Relaxed structures from a DFT study of Nb on Sn's site in SnO2 (P42/mnm)

They can include metastable forms, forms that only their symmetry keeps from distorting, and reference structures, such as a clean host or a free molecule. Many lattices were held, and may come from another functional. Learned potentials proposed many of the starting structures, and made any amorphous part.

A supercell with the defect (1 Nb, 192 O and 95 Sn atoms, charge +1), relaxed in r2SCAN:
288
Lattice="9.5191 9.5191 9.602 9.5191 -9.5191 -9.602 -9.5191 9.5191 -9.602" pbc="T T T"
O 0.908 -0.907 -17.678
O -0.908 0.907 -17.677
Sn 0 0 -15.991
O 1.442 1.446 -16.023
O 3.834 -3.834 -14.409
Sn 2.382 -2.381 -14.403
O 0.925 -0.924 -14.408
O -0.925 0.924 -14.408
O 3.827 0.923 -14.408
Sn -2.381 2.381 -14.403
Sn 2.376 2.378 -14.401
O -3.834 3.834 -14.409
O 0.922 3.83 -14.407
Sn 4.754 -4.754 -12.804
O 6.215 -3.306 -12.803
O 3.303 -1.454 -12.806
Sn 0 0 -12.799
Sn 4.759 0.001 -12.803
O 1.452 1.453 -12.806
O 6.213 1.456 -12.804
O -1.454 3.303 -12.806
O 3.303 3.304 -12.803
Sn -4.754 4.754 -12.804
Sn 0 4.76 -12.802
Sn 4.758 4.758 -12.804
O -3.306 6.215 -12.803
O 1.456 6.213 -12.804
O 6.22 6.217 -12.807
Sn 7.121 -7.121 -11.199
O 5.675 -5.677 -11.201
O 3.831 -3.832 -11.205
Sn 2.378 -2.378 -11.202
Sn 7.138 -2.378 -11.203
O 0.924 -0.924 -11.203
O 5.683 -0.923 -11.203
O -0.924 0.924 -11.203
O 3.834 0.925 -11.203
Sn -2.378 2.378 -11.202
Sn 2.379 2.379 -11.202
Sn 7.138 2.377 -11.202
O -3.832 3.832 -11.205
O 0.925 3.834 -11.203
O 5.687 3.84 -11.202
O -5.675 5.677 -11.202
O -0.924 5.683 -11.202
O 3.841 5.687 -11.202
Sn -7.121 7.121 -11.199
Sn -2.379 7.139 -11.203
Sn 2.378 7.138 -11.202
Sn 7.13 7.128 -11.206
O 8.06 -6.212 -9.602
Sn 9.517 -4.751 -9.602
Sn 4.749 -4.749 -9.602
O 6.214 -3.305 -9.602
O 3.304 -1.455 -9.602
O 8.065 -1.457 -9.602
Sn 0 0 -9.602
Sn 4.758 0 -9.602
O 1.454 1.454 -9.602
O 6.213 1.456 -9.602
O -1.455 3.304 -9.602
O 3.304 3.304 -9.602
O 8.062 3.307 -9.602
Sn -4.749 4.749 -9.602
Sn 0 4.759 -9.602
Sn 4.756 4.756 -9.602
O -3.305 6.215 -9.602
O 1.456 6.213 -9.602
O 6.223 6.22 -9.602
O -6.213 8.061 -9.602
O -1.458 8.066 -9.602
O 3.307 8.062 -9.602
O 8.102 8.098 -9.602
Sn 7.121 -7.121 -8.005
O 5.675 -5.677 -8.003
O 10.436 -5.699 -8.009
O 3.832 -3.832 -7.999
O 8.594 -3.838 -8.001
Sn 2.378 -2.378 -8.002
Sn 7.138 -2.378 -8.001
O 0.924 -0.924 -8.001
O 5.683 -0.924 -8.001
O 10.444 -0.925 -8.002
O -0.924 0.924 -8.001
O 3.834 0.925 -8.001
O 8.595 0.925 -8.002
Sn -2.378 2.378 -8.002
Sn 2.379 2.379 -8.002
Sn 7.138 2.377 -8.002
O -3.832 3.832 -7.999
O 0.925 3.834 -8.001
O 5.687 3.84 -8.002
O 10.445 3.838 -8.001
O -5.675 5.677 -8.003
O -0.924 5.683 -8.002
O 3.841 5.687 -8.002
O 8.603 5.699 -8.009
Sn -7.121 7.121 -8.005
Sn -2.379 7.139 -8.001
Sn 2.378 7.138 -8.002
Sn 7.131 7.128 -7.998
O -3.84 8.595 -8
O 0.925 8.595 -8.002
O 5.702 8.6 -8.01
O -5.702 10.438 -8.01
O -0.925 10.444 -8.002
O 3.84 10.444 -8
O 8.073 -6.23 -6.412
Sn 4.754 -4.754 -6.4
Sn 9.52 -4.758 -6.402
O 6.215 -3.306 -6.401
O 10.976 -3.308 -6.404
O 3.303 -1.454 -6.399
O 8.064 -1.456 -6.401
Sn 0 0 -6.406
Sn 4.759 0.001 -6.401
Sn 9.519 0 -6.401
O 1.451 1.454 -6.398
O 6.213 1.456 -6.4
O 10.974 1.456 -6.401
O -1.454 3.303 -6.398
O 3.303 3.303 -6.401
O 8.062 3.308 -6.404
Sn -4.754 4.754 -6.4
Sn 0 4.759 -6.402
Sn 4.758 4.757 -6.4
Sn 9.519 4.758 -6.402
O -3.306 6.215 -6.401
O 1.456 6.213 -6.4
O 6.22 6.217 -6.398
O 10.965 6.23 -6.412
O -6.231 8.075 -6.412
O -1.456 8.064 -6.401
O 3.309 8.061 -6.404
O 8.077 8.074 -6.421
Sn -4.761 9.522 -6.403
Sn 0 9.519 -6.401
Sn 4.761 9.516 -6.403
O -3.309 10.977 -6.404
O 1.456 10.974 -6.401
O 6.231 10.963 -6.412
O 3.834 -3.834 -4.795
O 8.594 -3.839 -4.802
O 13.355 -3.836 -4.801
Sn 2.382 -2.381 -4.801
Sn 7.139 -2.379 -4.801
Sn 11.898 -2.379 -4.801
O 0.925 -0.924 -4.797
O 5.679 -0.924 -4.799
O 10.444 -0.925 -4.801
O -0.925 0.924 -4.796
O 3.827 0.923 -4.797
O 8.594 0.925 -4.801
O 13.359 0.924 -4.799
Sn -2.382 2.381 -4.801
Sn 2.376 2.378 -4.804
Sn 7.14 2.38 -4.801
Sn 11.899 2.379 -4.801
O -3.834 3.834 -4.795
O 0.922 3.83 -4.797
O 5.683 3.836 -4.801
O 10.445 3.839 -4.802
O -0.926 5.68 -4.8
O 3.836 5.684 -4.801
O 8.597 5.689 -4.805
Sn -2.38 7.14 -4.801
Sn 2.379 7.14 -4.801
Sn 7.143 7.141 -4.798
O -3.84 8.595 -4.804
O 0.925 8.594 -4.801
O 5.692 8.596 -4.805
O -0.925 10.444 -4.801
O 3.84 10.443 -4.804
Sn -2.379 11.899 -4.801
Sn 2.38 11.898 -4.801
O -3.836 13.355 -4.801
O 0.926 13.358 -4.8
O 8.063 -1.455 -3.201
O 12.828 -1.458 -3.198
O 3.288 -1.444 -3.19
Sn 0 0 -3.213
Sn 4.759 0.003 -3.2
Sn 9.519 0 -3.201
Sn 14.28 -0.003 -3.2
O 1.442 1.446 -3.181
O 15.75 1.444 -3.19
O 6.21 1.458 -3.198
O 10.975 1.455 -3.201
O -1.446 3.289 -3.19
O 3.299 3.302 -3.204
O 8.063 3.306 -3.202
O 12.825 3.305 -3.201
Sn 0.001 4.761 -3.2
Sn 4.761 4.762 -3.202
Sn 9.519 4.76 -3.2
O 1.457 6.211 -3.198
O 6.216 6.216 -3.201
O 10.973 6.216 -3.204
O -1.455 8.063 -3.201
O 3.306 8.063 -3.203
O 8.067 8.066 -3.204
Sn 0 9.519 -3.201
Sn 4.761 9.518 -3.201
O 1.455 10.975 -3.201
O 6.216 10.973 -3.204
O -1.457 12.827 -3.198
O 3.305 12.825 -3.201
Sn -0.001 14.277 -3.2
O 1.446 15.749 -3.19
O 5.679 -0.925 -1.602
O 10.444 -0.924 -1.6
O 15.221 -0.919 -1.593
O 3.817 0.919 -1.593
O 8.594 0.924 -1.6
O 13.359 0.925 -1.602
Sn 2.388 2.391 -1.604
Sn 7.142 2.381 -1.6
Sn 11.898 2.38 -1.601
O 0.917 3.82 -1.593
O 5.678 3.832 -1.6
O 10.443 3.836 -1.6
O -0.926 5.681 -1.602
O 3.832 5.679 -1.6
O 8.594 5.685 -1.601
Sn 2.381 7.142 -1.6
Sn 7.14 7.14 -1.6
O 0.924 8.594 -1.6
O 5.685 8.594 -1.601
O -0.924 10.444 -1.6
O 3.836 10.443 -1.601
Sn 2.381 11.897 -1.601
O 0.925 13.357 -1.602
O -0.917 15.219 -1.593
O 0.908 -0.907 -1.527
O -0.908 0.907 -1.527
Nb -0.001 0 -0.001
Sn 4.767 -0.002 0
Sn 9.519 0 0
Sn 14.271 0.001 0
O 1.417 1.421 0
O 6.212 1.457 0
O 10.977 1.453 0
O 15.732 1.458 0
O 3.296 3.299 0
O 8.063 3.306 0
O 12.825 3.304 0
Sn 4.763 4.763 0
Sn 9.519 4.761 0
O 1.457 6.212 0
O 6.215 6.215 0
O 10.974 6.215 0
O 3.306 8.063 0
O 8.065 8.065 0
Sn 0 9.519 0
Sn 4.761 9.519 0
O 1.454 10.977 0
O 6.215 10.974 0
O 3.305 12.825 0
Sn 0.002 14.27 0
O 1.459 15.731 0
Sn 2.388 2.391 1.603
Sn 7.142 2.381 1.6
Sn 11.898 2.38 1.601
O 5.678 3.832 1.6
O 10.443 3.836 1.6
O 3.832 5.679 1.6
O 8.595 5.685 1.601
Sn 2.381 7.142 1.6
Sn 7.14 7.14 1.6
O 5.685 8.594 1.601
O 3.836 10.443 1.601
Sn 2.381 11.897 1.601
O 3.299 3.302 3.204
O 8.063 3.306 3.202
O 12.825 3.305 3.201
Sn 4.761 4.762 3.202
Sn 9.519 4.76 3.2
O 6.216 6.216 3.201
O 10.974 6.216 3.204
O 3.306 8.063 3.202
O 8.068 8.065 3.204
Sn 4.76 9.518 3.201
O 6.216 10.973 3.203
O 3.305 12.825 3.201
O 8.597 5.689 4.805
Sn 7.143 7.141 4.798
O 5.692 8.596 4.805
O 8.077 8.074 6.421
